Relaxed structures: P42/mnm MnF2(100) on Fm-3m SnTe(100)

4 cells of MnF2(100) on 3 of SnTe(100), with [001] along [001]; the film is strained by −1.7% and −3.7% in the plane and +3.0% along its normal. The learned potential PET-MAD placed the film on the substrate, for up to three pairs of terminations. DFT then relaxed up to 6 Å on each side of the interface, with the rest of the substrate held and the rest of the film rigid, and the same atoms of each slab alone.

The interface (64 F, 32 Mn, 21 Sn and 21 Te atoms), relaxed in r2SCAN+rVV10:
138
Lattice="4.4811 4.4811 0 -8.9622 4.4811 0 0 0 56" pbc="T T F"
Te -2.251 2.232 7.569
Te 2.231 2.232 7.569
Te -2.251 6.714 7.569
Sn 0 0.02 7.673
Sn -4.481 4.501 7.673
Sn 0 4.501 7.673
Sn -2.249 2.244 10.591
Sn 2.232 2.244 10.591
Sn -2.249 6.725 10.591
Te -4.497 4.472 10.657
Te -0.016 4.472 10.657
Te 4.465 4.472 10.657
Sn 0 0 13.891
Te -2.24 2.24 13.891
Te 2.24 2.24 13.891
Sn -4.481 4.481 13.891
Sn 0 4.481 13.891
Te -2.24 6.722 13.891
Te 0 0 17.059
Sn -2.24 2.24 17.059
Sn 2.24 2.24 17.059
Te -4.481 4.481 17.059
Te 0 4.481 17.059
Sn -2.24 6.722 17.059
Sn 0 0 20.228
Te -2.24 2.24 20.228
Te 2.24 2.24 20.228
Sn -4.481 4.481 20.228
Sn 0 4.481 20.228
Te -2.24 6.722 20.228
Te 0.024 0.042 23.433
Sn -2.246 2.225 23.53
Te -4.44 4.506 23.465
Sn -6.706 6.684 23.483
Sn -2.254 6.72 23.541
Te 0.036 4.51 23.554
Sn -4.522 4.315 26.508
Te -6.665 6.732 26.5
Te -2.225 6.774 26.515
Sn -4.57 8.865 26.455
Sn -0.032 4.351 26.562
Te -2.18 2.27 26.683
F -4.649 2.784 29.138
F 3.283 3.946 29.132
F -2.409 4.949 29.132
F 0.809 1.649 29.279
Mn -2.825 3.161 29.93
Mn -0.67 5.498 29.94
Mn -6.315 6.668 29.865
Mn -8.438 4.324 30.105
F -0.937 3.575 30.813
F -6.501 4.72 30.774
F 1.265 5.756 30.787
F -4.367 6.877 30.796
F 1.836 3.028 31.599
F -3.743 4.098 31.603
F -1.555 6.396 31.581
F -0.411 0.748 31.697
Mn -5.637 3.781 32.449
Mn -3.421 5.995 32.45
Mn -0.047 2.659 32.464
Mn 2.166 4.902 32.485
F -1.902 2.269 33.399
F 0.331 4.501 33.407
F -5.256 5.615 33.406
F -3.026 7.87 33.368
F 0.901 1.706 34.063
F -4.702 2.819 34.052
F 3.13 3.948 34.076
F -2.461 5.066 34.056
Mn -2.86 3.221 34.989
Mn -8.461 4.341 34.989
Mn -0.619 5.461 34.989
Mn -6.22 6.582 34.989
F -1.08 3.682 35.966
F -6.682 4.802 35.966
F 1.16 5.923 35.966
F -4.441 7.043 35.966
F -0.52 0.881 36.503
F 1.72 3.122 36.503
F -3.881 4.242 36.503
F -1.641 6.483 36.503
Mn -0.059 2.661 37.479
Mn -5.66 3.781 37.479
Mn 2.182 4.901 37.479
Mn -3.42 6.021 37.479
F -1.838 2.199 38.455
F 0.402 4.44 38.455
F -5.199 5.56 38.455
F -2.958 7.801 38.455
F 0.962 1.639 38.992
F -4.639 2.76 38.992
F 3.203 3.88 38.992
F -2.398 5 38.992
Mn -2.86 3.221 39.968
Mn -8.461 4.341 39.968
Mn -0.619 5.461 39.968
Mn -6.22 6.582 39.968
F -1.08 3.682 40.944
F -6.682 4.802 40.944
F 1.16 5.923 40.944
F -4.441 7.043 40.944
F -0.52 0.881 41.481
F 1.72 3.122 41.481
F -3.881 4.242 41.481
F -1.641 6.483 41.481
Mn -0.059 2.661 42.457
Mn -5.66 3.781 42.457
Mn 2.182 4.901 42.457
Mn -3.42 6.021 42.457
F -1.838 2.199 43.434
F 0.402 4.44 43.434
F -5.199 5.56 43.434
F -2.958 7.801 43.434
F 0.962 1.639 43.971
F -4.639 2.76 43.971
F 3.203 3.88 43.971
F -2.398 5 43.971
Mn -2.86 3.221 44.947
Mn -8.461 4.341 44.947
Mn -0.619 5.461 44.947
Mn -6.22 6.582 44.947
F -1.08 3.682 45.923
F -6.682 4.802 45.923
F 1.16 5.923 45.923
F -4.441 7.043 45.923
F -0.52 0.881 46.46
F 1.72 3.122 46.46
F -3.881 4.242 46.46
F -1.641 6.483 46.46
Mn -0.059 2.661 47.436
Mn -5.66 3.781 47.436
Mn 2.182 4.901 47.436
Mn -3.42 6.021 47.436
F -1.838 2.199 48.412
F 0.402 4.44 48.412
F -5.199 5.56 48.412
F -2.958 7.801 48.412

The strained slab of P42/mnm MnF2(100) alone (64 F and 32 Mn atoms), relaxed in r2SCAN+rVV10:
96
Lattice="4.4811 4.4811 0 -8.9622 4.4811 0 0 0 33.6" pbc="T T F"
F 1.069 1.549 7.077
F -4.534 2.669 7.076
F 3.308 3.79 7.077
F -2.293 4.91 7.076
Mn -2.89 3.266 8.03
Mn -8.49 4.386 8.031
Mn -0.649 5.506 8.03
Mn -6.25 6.627 8.031
F -1.014 3.631 8.971
F -6.614 4.75 8.97
F 1.227 5.871 8.97
F -4.374 6.991 8.971
F -0.471 0.847 9.605
F 1.77 3.088 9.605
F -3.831 4.208 9.605
F -1.591 6.448 9.605
Mn -0.054 2.671 10.553
Mn -5.655 3.79 10.553
Mn 2.187 4.912 10.553
Mn -3.414 6.031 10.554
F -1.851 2.227 11.534
F 0.39 4.468 11.534
F -5.211 5.587 11.535
F -2.97 7.827 11.535
F 0.95 1.667 12.084
F -4.651 2.788 12.084
F 3.19 3.908 12.084
F -2.411 5.028 12.084
Mn -2.841 3.217 13.066
Mn -8.442 4.338 13.066
Mn -0.6 5.458 13.066
Mn -6.202 6.578 13.066
F -1.062 3.679 14.042
F -6.663 4.799 14.042
F 1.179 5.919 14.042
F -4.422 7.039 14.042
F -0.501 0.878 14.579
F 1.739 3.118 14.579
F -3.862 4.239 14.579
F -1.622 6.479 14.579
Mn -0.04 2.657 15.555
Mn -5.641 3.777 15.555
Mn 2.2 4.898 15.555
Mn -3.401 6.018 15.555
F -1.819 2.196 16.532
F 0.421 4.436 16.532
F -5.18 5.557 16.532
F -2.94 7.797 16.532
F 0.981 1.636 17.069
F -4.62 2.756 17.069
F 3.222 3.876 17.069
F -2.379 4.997 17.069
Mn -2.841 3.217 18.045
Mn -8.442 4.338 18.045
Mn -0.6 5.458 18.045
Mn -6.202 6.578 18.045
F -1.062 3.679 19.021
F -6.663 4.799 19.021
F 1.179 5.919 19.021
F -4.422 7.039 19.021
F -0.501 0.878 19.558
F 1.739 3.118 19.558
F -3.862 4.239 19.558
F -1.622 6.479 19.558
Mn -0.04 2.657 20.534
Mn -5.641 3.777 20.534
Mn 2.2 4.898 20.534
Mn -3.401 6.018 20.534
F -1.819 2.196 21.51
F 0.421 4.436 21.51
F -5.18 5.557 21.51
F -2.94 7.797 21.51
F 0.981 1.636 22.047
F -4.62 2.756 22.047
F 3.222 3.876 22.047
F -2.379 4.997 22.047
Mn -2.841 3.217 23.023
Mn -8.442 4.338 23.023
Mn -0.6 5.458 23.023
Mn -6.202 6.578 23.023
F -1.062 3.679 24
F -6.663 4.799 24
F 1.179 5.919 24
F -4.422 7.039 24
F -0.501 0.878 24.537
F 1.739 3.118 24.537
F -3.862 4.239 24.537
F -1.622 6.479 24.537
Mn -0.04 2.657 25.513
Mn -5.641 3.777 25.513
Mn 2.2 4.898 25.513
Mn -3.401 6.018 25.513
F -1.819 2.196 26.489
F 0.421 4.436 26.489
F -5.18 5.557 26.489
F -2.94 7.797 26.489
